Relaxed point defects in La2SiTeO4 (Pbcm)

Each is one defect in a periodic cell, named by the atoms that it adds and removes. Nearby atoms may have rearranged, and its site needn't be the most stable one. Unless it was free, the lattice is the bulk crystal's, which may come from another functional.

O in place of one Si atom (La16O33Si7Te8, charge -4), relaxed in r2SCAN:
64
Lattice="6.4319 -7.3735 0 -6.4319 -7.3735 0 0 0 -11.3857" pbc="T T T"
Si -0.657 -12.937 -11.365
La -3.423 -5.46 -11.363
La 4.016 -9.342 -11.336
La -2.478 -9.198 -11.297
La 2.333 -5.603 -11.335
Si 0.787 -1.818 -11.314
O 1.745 -10.539 -10.998
O 1.726 -3.098 -10.952
O 4.828 -6.825 -10.943
O -1.901 -7.08 -10.782
O 0.327 -12.737 -10.055
O -0.216 -9.15 -10.101
O -0.214 -1.665 -10.017
O 0.756 -5.456 -9.691
La -0.637 -6.982 -8.811
La 0.75 -10.783 -8.562
La 5.778 -7.08 -8.556
La 0.751 -3.479 -8.561
Te -2.513 -11.574 -8.478
Te 2.697 -7.999 -8.51
Te -3.873 -7.934 -8.384
Te -2.571 -4.253 -8.425
O -0.284 -9.023 -7.064
O 0.306 -12.758 -6.944
O 0.286 -5.382 -6.908
O -0.267 -1.725 -6.905
O 1.667 -10.437 -6.112
O 4.73 -6.809 -6.117
O -1.721 -6.809 -5.99
O 1.734 -3.147 -6.033
La -2.463 -9.255 -5.764
Si 0.705 -9.158 -5.762
Si -0.731 -12.952 -5.674
La 4.007 -9.264 -5.715
La -3.911 -5.622 -5.698
La 2.452 -5.565 -5.667
Si -0.744 -5.543 -5.634
Si 0.755 -1.905 -5.621
O 1.683 -7.923 -5.348
O -1.748 -4.303 -5.297
O -1.71 -11.718 -5.245
O -4.689 -8.03 -5.217
O -0.318 -9.372 -4.484
O 0.267 -13.157 -4.387
O 0.287 -5.695 -4.365
O -0.258 -2.048 -4.337
Te 2.277 -10.6 -3.34
Te 3.883 -7.022 -2.868
La -0.799 -11.453 -2.787
La -5.674 -7.7 -2.779
La 0.7 -7.625 -2.795
Te -2.571 -6.805 -2.808
Te 2.651 -3.117 -2.844
La -0.634 -4.124 -2.37
O -2.953 -3.475 -1.836
O 0.719 -5.723 -1.562
O 0.314 -13.09 -1.308
O -0.269 -9.463 -1.3
O -0.216 -1.947 -1.228
O -1.663 -11.715 -0.398
O 1.73 -8.072 -0.435
O -4.662 -7.974 -0.35
O -1.567 -4.1 -0.088
Si 0.766 -9.313 -0.027

O in place of one Si atom (La16O33Si7Te8, charge -3, atomic moments summing to 0.7 μB), relaxed in r2SCAN:
64
Lattice="6.4319 -7.3735 0 -6.4319 -7.3735 0 0 0 -11.3857" pbc="T T T"
Si -0.659 -12.944 -11.38
La -3.529 -5.427 -11.367
La 4.01 -9.366 -11.33
La -2.495 -9.285 -11.334
La 2.336 -5.648 -11.327
Si 0.774 -1.839 -11.324
O 1.719 -10.545 -10.982
O 4.822 -6.828 -10.954
O 1.721 -3.12 -10.964
O -2.204 -7.162 -10.458
O 0.329 -12.747 -10.072
O -0.228 -9.1 -10.119
O -0.215 -1.68 -10.021
O 0.731 -5.488 -9.686
La -0.6 -6.988 -8.702
La 0.743 -10.779 -8.565
La 5.733 -7.061 -8.577
La 0.732 -3.503 -8.586
Te -2.514 -11.55 -8.499
Te 2.701 -8.004 -8.521
Te -3.859 -7.852 -8.43
Te -2.572 -4.246 -8.41
O -0.27 -9.013 -7.057
O 0.316 -12.757 -6.963
O -0.213 -1.669 -6.974
O 0.299 -5.363 -6.887
O 1.678 -10.436 -6.105
O 4.726 -6.793 -6.134
O 1.77 -3.104 -6.099
O -1.707 -6.793 -5.981
Si 0.729 -9.152 -5.758
Si -0.715 -12.95 -5.69
La -2.427 -9.245 -5.731
La 4.036 -9.24 -5.711
La -3.899 -5.569 -5.68
Si 0.794 -1.861 -5.681
Si -0.73 -5.528 -5.61
La 2.47 -5.539 -5.645
O 1.705 -7.915 -5.353
O -1.684 -11.707 -5.254
O -4.621 -7.996 -5.317
O -1.728 -4.288 -5.268
O -0.302 -9.36 -4.484
O 0.282 -13.169 -4.402
O -0.222 -1.984 -4.404
O 0.301 -5.696 -4.346
Te 2.289 -10.59 -3.343
Te 3.895 -7.019 -2.881
Te 2.638 -3.132 -2.883
La -0.784 -11.458 -2.806
La -5.681 -7.715 -2.786
La 0.73 -7.64 -2.808
Te -2.551 -6.848 -2.741
La -0.648 -4.161 -2.332
O -2.974 -3.486 -1.818
O 0.71 -5.756 -1.532
O 0.328 -13.092 -1.312
O -0.277 -9.462 -1.302
O -0.234 -1.976 -1.232
O 1.755 -8.097 -0.451
O -1.665 -11.722 -0.414
O -4.676 -7.998 -0.356
O -1.606 -4.168 -0.078
Si 0.76 -9.308 -0.031

Te in place of one La atom (La15O32Si8Te9, charge +1), loosely relaxed in r2SCAN:
64
Lattice="6.4319 -7.3735 0 -6.4319 -7.3735 0 0 0 -11.3857" pbc="T T T"
Si -0.71 -5.476 -11.369
O 1.755 -10.511 -11.069
O 4.7 -6.799 -11.003
O 1.82 -3.036 -10.992
O -1.715 -6.687 -10.845
O -0.345 -9.241 -10.21
O 0.269 -12.758 -10.107
O 0.325 -5.213 -10.141
O -0.173 -1.635 -10.073
La 0.473 -10.739 -8.544
Te 2.775 -8.381 -8.541
Te -3.799 -7.884 -8.545
La 5.709 -7.101 -8.543
Te -1.384 -6.66 -8.548
Te 3.725 -4.467 -8.544
Te -2.598 -3.89 -8.544
La 0.751 -3.428 -8.542
O 0.269 -12.758 -6.979
O -0.173 -1.634 -7.012
O -0.342 -9.242 -6.875
O 0.326 -5.214 -6.944
O -1.719 -6.689 -6.236
O 4.699 -6.799 -6.081
O 1.822 -3.034 -6.096
O 1.757 -10.514 -6.013
Si -0.749 -12.927 -5.694
Si 0.746 -9.281 -5.657
Si -0.712 -5.479 -5.717
Si 0.805 -1.815 -5.701
La -2.431 -9.207 -5.634
La 3.972 -9.157 -5.569
La 2.477 -5.48 -5.618
La -3.975 -5.43 -5.595
O -1.719 -11.676 -5.282
O 1.701 -7.996 -5.304
O -4.672 -7.933 -5.274
O -1.714 -4.274 -5.255
O 0.275 -13.085 -4.402
O 0.268 -5.723 -4.41
O -0.228 -2.014 -4.424
O -0.253 -9.414 -4.335
La -0.717 -11.403 -2.85
La -5.687 -7.707 -2.85
La 0.725 -7.715 -2.851
La -0.69 -4.025 -2.851
Te 2.591 -3.206 -2.851
Te 2.6 -10.585 -2.849
Te -2.543 -6.887 -2.847
Te 3.862 -6.916 -2.85
O -0.255 -9.411 -1.364
O 0.275 -13.084 -1.299
O 0.269 -5.72 -1.29
O -0.229 -2.014 -1.277
O -1.72 -11.676 -0.419
O 1.699 -7.995 -0.396
O -4.675 -7.932 -0.427
O -1.714 -4.273 -0.445
La -2.432 -9.208 -0.068
La 3.974 -9.155 -0.131
La 2.476 -5.479 -0.083
La -3.977 -5.429 -0.106
Si -0.749 -12.927 -0.006
Si 0.744 -9.279 -0.042
Si 0.804 -1.816 0

Te in place of one La atom (La15O32Si8Te9, charge +3), loosely relaxed in r2SCAN:
64
Lattice="6.4319 -7.3735 0 -6.4319 -7.3735 0 0 0 -11.3857" pbc="T T T"
Si 0.769 -1.855 -11.381
La -2.477 -9.47 -11.301
La 3.949 -9.32 -11.306
La 2.502 -5.695 -11.33
O -1.84 -6.698 -11.053
O 4.711 -6.818 -10.951
O 1.664 -3.181 -11.012
O 1.67 -10.384 -10.915
Te -3.779 -5.992 -10.748
O 0.311 -12.822 -10.113
O -0.333 -8.971 -10.124
O 0.282 -5.508 -10.091
O -0.23 -1.678 -10.077
Te -2.645 -4.333 -8.688
Te -2.603 -11.529 -8.555
La 0.68 -10.757 -8.63
Te -3.847 -7.84 -8.641
La 0.695 -3.428 -8.589
Te 2.595 -7.933 -8.526
La -0.591 -7.135 -8.46
La 5.671 -7.077 -8.549
O 0.256 -12.728 -7.028
O -0.266 -9.116 -6.982
O 0.262 -5.395 -6.981
O -0.244 -1.692 -7.041
O 1.747 -3.102 -6.164
O 1.777 -10.486 -6.099
O 4.718 -6.786 -6.131
O -1.717 -6.818 -5.99
La -3.974 -5.569 -5.831
Si 0.79 -1.839 -5.751
Si -0.746 -12.906 -5.722
La -2.44 -9.34 -5.75
Si 0.768 -9.267 -5.695
La 3.996 -9.196 -5.665
La 2.481 -5.591 -5.735
Si -0.77 -5.514 -5.682
O -1.752 -4.236 -5.464
O -4.62 -7.972 -5.421
O -1.754 -11.697 -5.285
O 1.681 -7.98 -5.279
O 0.285 -13.064 -4.446
O -0.252 -9.437 -4.395
O 0.244 -5.643 -4.38
O -0.208 -1.985 -4.449
Te -3.679 -10.268 -2.877
La 0.631 -7.641 -2.877
Te 3.747 -7.03 -2.875
La -0.706 -11.409 -2.828
Te 2.818 -10.508 -2.807
La -5.749 -7.613 -2.847
La -0.443 -3.856 -2.784
Te -3.037 -5.873 -2.653
O 0.161 -13.171 -1.39
O -0.302 -9.368 -1.316
O 0.253 -5.766 -1.321
O -0.229 -1.901 -1.299
O 1.694 -7.95 -0.456
O -1.707 -11.728 -0.404
O -4.574 -8.047 -0.373
O -1.47 -4.111 -0.347
Si -0.707 -12.984 -0.031
Si 0.715 -9.174 -0.015
Si -0.717 -5.486 -0.019

Te in place of one La atom (La15O32Si8Te9, charge -1), loosely relaxed in r2SCAN:
64
Lattice="6.4319 -7.3735 0 -6.4319 -7.3735 0 0 0 -11.3857" pbc="T T T"
Si -0.68 -12.9 -11.379
Si 0.631 -9.145 -11.378
Si -0.483 -5.457 -11.383
La 3.831 -9.516 -11.332
La 2.626 -5.669 -11.349
Te -3.53 -5.529 -11.265
O 4.774 -6.798 -10.998
O -1.694 -6.525 -11.014
O 1.628 -3.228 -11.014
O 1.523 -10.389 -10.867
O -0.42 -8.899 -10.127
O -0.322 -1.762 -10.114
O 0.186 -12.698 -10.01
O 0.457 -5.528 -10.042
Te -2.68 -4.387 -8.707
La 0.642 -10.778 -8.609
La 5.739 -7.09 -8.61
La 0.735 -3.395 -8.564
Te -2.622 -11.641 -8.519
Te -3.798 -8.032 -8.505
Te 2.631 -7.993 -8.529
La -0.695 -7.098 -8.504
O 0.301 -12.753 -6.989
O -0.3 -9.067 -6.994
O 0.247 -5.367 -6.996
O -0.289 -1.698 -6.983
O 1.729 -10.461 -6.119
O 4.729 -6.779 -6.101
O 1.688 -3.11 -6.083
O -1.736 -6.78 -6.031
Si -0.728 -12.905 -5.708
La -2.501 -9.266 -5.726
Si 0.734 -9.23 -5.713
La -3.971 -5.517 -5.662
Si -0.764 -5.508 -5.698
La 2.481 -5.509 -5.693
Si 0.734 -1.837 -5.69
La 3.949 -9.126 -5.614
O -1.755 -4.249 -5.397
O -1.706 -11.657 -5.318
O -4.7 -7.971 -5.297
O 1.673 -7.949 -5.321
O 0.291 -13.052 -4.414
O -0.286 -9.394 -4.423
O 0.257 -5.652 -4.413
O -0.281 -1.991 -4.399
Te 2.638 -10.473 -2.886
La 0.726 -7.696 -2.859
Te 3.827 -6.814 -2.906
Te 2.62 -3.129 -2.9
La -0.695 -11.379 -2.808
La -0.624 -3.944 -2.823
La -5.704 -7.649 -2.742
Te -2.623 -6.707 -2.682
O -0.39 -1.929 -1.376
O 0.261 -13.066 -1.319
O -0.352 -9.333 -1.304
O 0.435 -5.786 -1.315
O -4.753 -8.211 -0.504
O -1.703 -11.667 -0.398
O 1.702 -7.993 -0.424
O -1.083 -4.022 -0.359
Si 0.629 -1.989 -0.064
La -2.639 -9.225 -0.039

Te in place of one La atom (La15O32Si8Te9, charge -3), loosely relaxed in r2SCAN:
64
Lattice="6.4319 -7.3735 0 -6.4319 -7.3735 0 0 0 -11.3857" pbc="T T T"
La 2.442 -5.511 -11.38
Si 0.766 -1.805 -11.366
O -1.756 -6.755 -11.3
O 1.92 -10.544 -11.175
La -2.378 -9.169 -11.188
O 4.71 -6.757 -10.979
O 1.761 -3.02 -10.946
O -0.165 -9.484 -10.296
O 0.322 -5.271 -10.217
O 0.236 -12.68 -10.104
O -0.282 -1.65 -10.092
Te -2.668 -11.565 -8.54
La 0.744 -10.723 -8.543
Te 2.482 -7.806 -8.54
Te -1.53 -7.714 -8.543
Te -4.154 -7.585 -8.54
La 5.578 -7.015 -8.542
Te -2.59 -4.08 -8.544
La 0.584 -3.505 -8.541
O 0.235 -12.681 -6.978
O -0.282 -1.647 -6.992
O 0.322 -5.274 -6.869
O -0.164 -9.486 -6.786
O 4.708 -6.756 -6.104
O 1.758 -3.021 -6.137
O 1.921 -10.547 -5.905
La -2.381 -9.173 -5.899
O -1.759 -6.757 -5.783
Si -0.757 -12.874 -5.691
La 3.983 -9.228 -5.694
La -3.903 -5.535 -5.655
Si -0.722 -5.528 -5.655
La 2.444 -5.513 -5.705
Si 0.765 -1.804 -5.717
Si 0.841 -9.375 -5.541
O -1.758 -11.655 -5.278
O -4.737 -7.913 -5.292
O -1.667 -4.241 -5.26
O 1.715 -8.026 -5.248
O 0.257 -13.043 -4.399
O -0.255 -1.985 -4.423
O -0.22 -9.452 -4.28
O 0.309 -5.689 -4.348
La -0.683 -3.978 -2.854
La -0.787 -11.37 -2.848
Te 2.693 -10.45 -2.848
La -5.694 -7.675 -2.847
La 0.707 -7.675 -2.847
Te -2.661 -6.763 -2.847
Te 3.825 -6.834 -2.85
Te 2.587 -3.098 -2.849
O -0.22 -9.45 -1.417
O 0.31 -5.683 -1.354
O 0.258 -13.042 -1.297
O -0.253 -1.984 -1.275
O -1.757 -11.655 -0.421
O 1.714 -8.023 -0.449
O -4.736 -7.913 -0.404
O -1.666 -4.239 -0.442
Si 0.841 -9.372 -0.156
Si -0.756 -12.874 -0.006
La 3.985 -9.226 -0.007
La -3.904 -5.533 -0.041
Si -0.722 -5.525 -0.046

Te in place of one La atom (La15O32Si8Te9, charge -5), loosely relaxed in r2SCAN:
64
Lattice="6.4319 -7.3735 0 -6.4319 -7.3735 0 0 0 -11.3857" pbc="T T T"
La 2.572 -5.543 -11.384
La 3.664 -9.523 -11.277
Si 0.412 -8.812 -11.259
O -0.621 -7.302 -11.174
O 4.706 -6.77 -10.979
O 1.732 -3.18 -10.93
O 1.455 -10.085 -10.809
O -0.37 -1.729 -10.12
O 0.176 -12.716 -10.04
O 0.394 -5.418 -9.986
O -0.596 -9.199 -9.897
La 0.673 -10.775 -8.681
La 5.712 -7.096 -8.653
La -0.749 -7.063 -8.594
La 0.716 -3.373 -8.595
Te -2.642 -11.672 -8.468
Te -3.858 -7.937 -8.488
Te 2.549 -7.851 -8.498
Te -2.526 -3.969 -8.296
O 0.285 -12.783 -6.985
O -0.31 -9.068 -6.958
O 0.301 -5.342 -6.972
O -0.275 -1.634 -6.997
O -1.697 -6.752 -6.178
O 1.689 -10.502 -6.075
O 4.719 -6.789 -6.079
O 1.689 -3.072 -6.085
Si -0.737 -12.907 -5.696
Si 0.721 -9.255 -5.691
La -2.492 -9.216 -5.681
La 3.937 -9.228 -5.713
La -3.962 -5.534 -5.695
Si -0.723 -5.534 -5.698
La 2.484 -5.533 -5.703
Si 0.717 -1.817 -5.697
O -1.717 -11.655 -5.315
O 1.688 -7.996 -5.305
O -4.753 -7.939 -5.312
O -1.701 -4.319 -5.216
O 0.284 -13.03 -4.406
O -0.27 -9.442 -4.392
O 0.304 -5.721 -4.423
O -0.313 -2.008 -4.43
Te -2.516 -7.097 -3.098
Te 2.592 -10.508 -2.887
Te 3.798 -6.786 -2.93
Te 2.544 -3.219 -2.902
La 0.717 -7.701 -2.793
La -0.744 -4.008 -2.805
La -0.716 -11.353 -2.741
La -5.746 -7.664 -2.704
O -0.582 -1.879 -1.502
O 0.401 -5.642 -1.404
O 0.175 -13.098 -1.348
O -0.371 -9.349 -1.274
O -4.969 -8.361 -0.577
O 1.737 -7.905 -0.474
O -1.731 -11.673 -0.412
O -0.644 -3.767 -0.219
La -2.765 -8.945 -0.111
Si 0.415 -2.261 -0.136
Si -0.719 -12.906 -0.001
Te -3.037 -5.547 -0.001
Si -0.557 -5.536 -0.004

Te in place of one La atom (La15O32Si8Te9, charge +2, atomic moments summing to 0.6 μB), loosely relaxed in r2SCAN:
64
Lattice="6.4319 -7.3735 0 -6.4319 -7.3735 0 0 0 -11.3857" pbc="T T T"
La -2.52 -9.405 -11.296
La 3.938 -9.315 -11.329
La 2.523 -5.677 -11.328
O -1.829 -6.648 -11.059
O 4.735 -6.813 -10.961
O 1.654 -3.197 -11.013
O 1.658 -10.347 -10.892
Te -3.751 -5.82 -10.808
O 0.279 -12.749 -10.102
O -0.352 -8.941 -10.129
O 0.304 -5.502 -10.09
O -0.239 -1.689 -10.087
Te -2.656 -4.343 -8.7
Te -2.594 -11.59 -8.556
La 0.654 -10.74 -8.626
La 5.712 -7.085 -8.562
La 0.73 -3.408 -8.568
Te -3.791 -7.999 -8.506
Te 2.614 -7.924 -8.516
La -0.631 -7.127 -8.473
O 0.263 -12.735 -7.025
O -0.269 -9.106 -6.983
O 0.264 -5.398 -6.992
O -0.259 -1.712 -7.005
O 1.77 -10.487 -6.109
O 4.731 -6.801 -6.123
O 1.721 -3.132 -6.107
O -1.708 -6.815 -5.995
La -3.975 -5.61 -5.85
La -2.462 -9.347 -5.779
Si -0.742 -12.915 -5.721
Si 0.762 -9.27 -5.697
La 3.986 -9.201 -5.65
La 2.483 -5.6 -5.746
Si -0.765 -5.509 -5.692
Si 0.772 -1.856 -5.713
O -1.752 -4.232 -5.497
O -1.754 -11.703 -5.3
O -4.656 -7.988 -5.339
O 1.686 -7.992 -5.273
O 0.286 -13.057 -4.442
O -0.247 -9.44 -4.392
O 0.249 -5.641 -4.39
O -0.238 -1.999 -4.416
Te -3.697 -10.274 -2.873
La 0.647 -7.636 -2.884
Te 3.767 -7.021 -2.887
La -0.739 -11.404 -2.835
Te 2.79 -10.62 -2.796
La -5.747 -7.602 -2.823
La -0.436 -3.866 -2.774
Te -2.98 -5.95 -2.741
O 0.169 -13.132 -1.382
O -0.304 -9.35 -1.32
O 0.284 -5.768 -1.324
O -0.26 -1.904 -1.309
O 1.697 -7.945 -0.468
O -1.728 -11.708 -0.406
O -4.595 -8.095 -0.431
O -1.397 -4.081 -0.375
Si -0.711 -12.949 -0.026
Si 0.7 -9.15 -0.012
Si -0.687 -5.473 -0.022
Si 0.757 -1.872 -0.011

Te in place of one La atom (La15O32Si8Te9, charge -2, atomic moments summing to 0.7 μB), loosely relaxed in r2SCAN:
64
Lattice="6.4319 -7.3735 0 -6.4319 -7.3735 0 0 0 -11.3857" pbc="T T T"
La 3.967 -9.233 -11.369
La 2.445 -5.533 -11.363
Si 0.766 -1.81 -11.368
La -2.421 -9.212 -11.334
O -1.737 -6.795 -11.213
O 1.853 -10.527 -11.134
O 4.71 -6.768 -10.968
O 1.769 -3.028 -10.968
O -0.252 -9.398 -10.304
O 0.319 -5.253 -10.219
O 0.246 -12.695 -10.1
O -0.25 -1.637 -10.076
Te -3.999 -7.634 -8.56
Te -2.635 -11.53 -8.544
La 0.683 -10.672 -8.548
Te 2.428 -7.752 -8.537
Te -1.359 -7.413 -8.516
La 5.607 -7.021 -8.54
Te -2.622 -3.983 -8.543
La 0.612 -3.503 -8.544
O 0.251 -12.697 -6.986
O -0.25 -1.639 -7.012
O 0.322 -5.254 -6.866
O -0.224 -9.444 -6.766
O 4.714 -6.769 -6.114
O 1.772 -3.03 -6.125
O 1.88 -10.547 -5.919
O -1.726 -6.795 -5.876
La -2.405 -9.224 -5.791
Si -0.747 -12.891 -5.698
La 3.973 -9.237 -5.707
La -3.916 -5.529 -5.677
Si -0.72 -5.534 -5.658
La 2.452 -5.537 -5.722
Si 0.772 -1.81 -5.723
Si 0.815 -9.37 -5.54
O -1.745 -11.672 -5.272
O -4.716 -7.923 -5.307
O -1.698 -4.277 -5.257
O 1.709 -8.035 -5.242
O 0.273 -13.067 -4.41
O 0.301 -5.697 -4.351
O -0.254 -1.997 -4.436
O -0.231 -9.46 -4.266
La -5.704 -7.685 -2.852
Te -2.639 -6.8 -2.851
Te 2.596 -3.101 -2.853
La -0.755 -11.402 -2.848
Te 2.672 -10.482 -2.837
La 0.715 -7.678 -2.849
Te 3.84 -6.846 -2.849
La -0.693 -3.991 -2.846
O -0.239 -9.45 -1.422
O 0.269 -13.066 -1.288
O 0.294 -5.695 -1.346
O -0.262 -1.996 -1.266
O 1.7 -8.02 -0.45
O -1.746 -11.669 -0.429
O -4.722 -7.924 -0.406
O -1.701 -4.276 -0.438
Si 0.797 -9.346 -0.141
Si -0.751 -12.89 -0.001
La -3.921 -5.52 -0.031
Si -0.728 -5.538 -0.037

Te in place of one La atom (La15O32Si8Te9, charge -4, atomic moments summing to 0.6 μB), loosely relaxed in r2SCAN:
64
Lattice="6.4319 -7.3735 0 -6.4319 -7.3735 0 0 0 -11.3857" pbc="T T T"
La 3.669 -9.423 -11.317
Si 0.414 -8.806 -11.267
O -0.647 -7.293 -11.159
O 4.707 -6.776 -10.987
O 1.723 -3.201 -10.923
O 1.474 -10.067 -10.826
O -0.373 -1.743 -10.111
O 0.182 -12.721 -10.043
O 0.396 -5.429 -9.983
O -0.587 -9.204 -9.906
La 0.674 -10.78 -8.696
La 5.723 -7.099 -8.651
La -0.712 -7.108 -8.57
La 0.72 -3.387 -8.591
Te -2.641 -11.667 -8.464
Te -3.841 -7.955 -8.482
Te 2.57 -7.884 -8.49
Te -2.545 -4.126 -8.451
O 0.288 -12.781 -6.985
O -0.305 -9.073 -6.967
O 0.281 -5.366 -6.977
O -0.285 -1.66 -6.991
O 1.71 -10.488 -6.084
O -1.718 -6.772 -6.115
O 4.722 -6.792 -6.077
O 1.689 -3.085 -6.083
Si -0.736 -12.908 -5.697
La -2.492 -9.238 -5.692
Si 0.725 -9.249 -5.696
La 3.938 -9.205 -5.701
La -3.976 -5.535 -5.695
Si -0.741 -5.533 -5.697
La 2.478 -5.534 -5.701
Si 0.723 -1.824 -5.696
O -1.714 -11.654 -5.316
O -4.73 -7.954 -5.307
O 1.686 -7.984 -5.31
O -1.723 -4.297 -5.28
O 0.287 -13.032 -4.407
O -0.282 -9.419 -4.401
O 0.282 -5.696 -4.418
O -0.307 -2.004 -4.425
Te 2.603 -10.494 -2.901
Te -2.553 -6.95 -2.942
Te 3.795 -6.784 -2.928
Te 2.564 -3.187 -2.904
La 0.715 -7.686 -2.802
La -0.712 -3.969 -2.82
La -0.704 -11.347 -2.742
La -5.756 -7.664 -2.694
O -0.585 -1.872 -1.487
O 0.396 -5.641 -1.409
O 0.18 -13.095 -1.349
O -0.373 -9.332 -1.28
O -4.957 -8.38 -0.564
O 1.725 -7.874 -0.473
O -1.727 -11.668 -0.405
O -0.656 -3.781 -0.229
La -2.762 -9.03 -0.069
Si 0.414 -2.266 -0.125
Si -0.716 -12.908 -0.003
Te -3.086 -5.538 -0.007
Si -0.538 -5.536 -0.002
La 2.577 -5.539 0.001

Te in place of one Si atom (La16O32Si7Te9, charge +2), loosely relaxed in r2SCAN:
64
Lattice="6.4319 -7.3735 0 -6.4319 -7.3735 0 0 0 -11.3857" pbc="T T T"
Si -0.752 -12.901 -11.364
La -2.517 -9.242 -11.366
Si 0.679 -9.211 -11.382
La 3.873 -9.114 -11.383
Si 0.696 -1.871 -11.365
Te -0.791 -5.147 -11.235
O 1.645 -10.468 -11.008
O -1.719 -6.757 -10.959
O 4.708 -6.768 -10.955
O 1.659 -3.133 -10.954
O 0.28 -12.748 -10.087
O -0.323 -9.052 -10.078
O -0.308 -1.69 -10.073
O 0.54 -5.519 -9.931
Te -2.482 -4.218 -8.689
La 0.716 -10.764 -8.551
Te -2.547 -11.595 -8.527
Te -3.826 -7.868 -8.536
Te 2.622 -7.947 -8.492
La 5.732 -7.079 -8.522
La 0.825 -3.335 -8.463
La -0.633 -7.161 -8.441
O 0.329 -12.724 -6.966
O 0.348 -5.385 -6.978
O -0.244 -1.666 -6.974
O -0.225 -9.138 -6.918
O -1.647 -6.809 -6.101
O 4.761 -6.778 -6.099
O 1.744 -3.085 -6.08
O 1.824 -10.504 -5.955
Si -0.694 -12.906 -5.681
La -2.454 -9.266 -5.675
La 3.992 -9.171 -5.722
La -3.901 -5.6 -5.702
La 2.529 -5.558 -5.681
Si -0.686 -5.545 -5.709
Si 0.778 -1.826 -5.689
Si 0.798 -9.267 -5.632
O -1.665 -4.285 -5.356
O -1.695 -11.679 -5.262
O -4.672 -7.97 -5.271
O 1.744 -7.999 -5.23
O 0.309 -13.087 -4.385
O 0.312 -5.697 -4.403
O -0.264 -1.982 -4.415
O -0.197 -9.461 -4.327
La -0.67 -3.937 -3.001
Te 2.527 -10.675 -2.946
La -0.795 -11.417 -2.829
La -5.704 -7.691 -2.83
La 0.668 -7.659 -2.821
Te 3.86 -6.942 -2.83
Te -2.575 -6.829 -2.825
Te 2.579 -3.148 -2.838
O -2.671 -3.784 -1.38
O 0.26 -13.081 -1.27
O -0.337 -9.372 -1.286
O 0.388 -5.574 -1.33
O -0.319 -2.091 -1.259
O -1.718 -11.656 -0.394
O -4.759 -8.001 -0.403
O 1.663 -7.967 -0.417
La -4.079 -5.585 -0.002
La 2.558 -5.53 -0.015

Te in place of one Si atom (La16O32Si7Te9, charge +1, atomic moments summing to 0.6 μB), loosely relaxed in r2SCAN:
64
Lattice="6.4319 -7.3735 0 -6.4319 -7.3735 0 0 0 -11.3857" pbc="T T T"
Si 0.735 -1.865 -11.37
O 1.637 -10.488 -11.039
O 4.721 -6.804 -11.022
Te -0.681 -4.939 -11.049
O 1.744 -3.099 -10.958
O -1.677 -6.514 -10.78
O 0.276 -12.777 -10.113
O -0.329 -9.048 -10.116
O -0.264 -1.69 -10.081
O 0.791 -5.716 -9.779
La 0.595 -10.824 -8.555
Te 2.781 -8.282 -8.591
Te -3.789 -7.863 -8.559
La 5.766 -7.133 -8.559
Te -2.59 -11.75 -8.517
La -0.581 -7.146 -8.475
Te -2.629 -4.086 -8.549
La 0.832 -3.387 -8.483
O 0.297 -12.782 -6.979
O -0.305 -9.09 -7.006
O -0.258 -1.683 -6.985
O 0.321 -5.353 -6.946
O 1.685 -10.481 -6.136
O -1.701 -6.768 -6.105
O 4.7 -6.793 -6.09
O 1.743 -3.067 -6.099
Si -0.733 -12.934 -5.697
Si 0.73 -9.225 -5.716
La -3.955 -5.49 -5.651
Si -0.726 -5.529 -5.692
Si 0.75 -1.829 -5.694
La -2.487 -9.169 -5.65
La 3.943 -9.151 -5.636
La 2.502 -5.469 -5.589
O 1.687 -7.942 -5.378
O -1.687 -11.671 -5.281
O -4.711 -7.957 -5.284
O -1.711 -4.281 -5.304
O 0.283 -13.103 -4.402
O -0.305 -9.35 -4.431
O 0.268 -5.697 -4.38
O -0.276 -2.004 -4.412
Te 2.486 -10.476 -2.984
La -0.722 -11.386 -2.872
Te 3.835 -6.908 -2.86
La -0.784 -3.992 -2.925
Te 2.588 -3.189 -2.867
La -5.7 -7.722 -2.847
La 0.649 -7.672 -2.846
Te -2.578 -6.885 -2.822
O 0.268 -13.093 -1.315
O -0.349 -9.364 -1.309
O -0.278 -2.078 -1.274
O 0.318 -5.48 -1.228
O -2.142 -4.197 -0.783
O -1.694 -11.656 -0.403
O -4.726 -8.001 -0.426
O 1.658 -7.975 -0.446
La 3.875 -9.158 -0.201
La -4.013 -5.523 -0.065
Si -0.739 -12.923 -0.019
La -2.51 -9.236 -0.029
Si 0.684 -9.225 -0.026
La 2.558 -5.545 -0.025
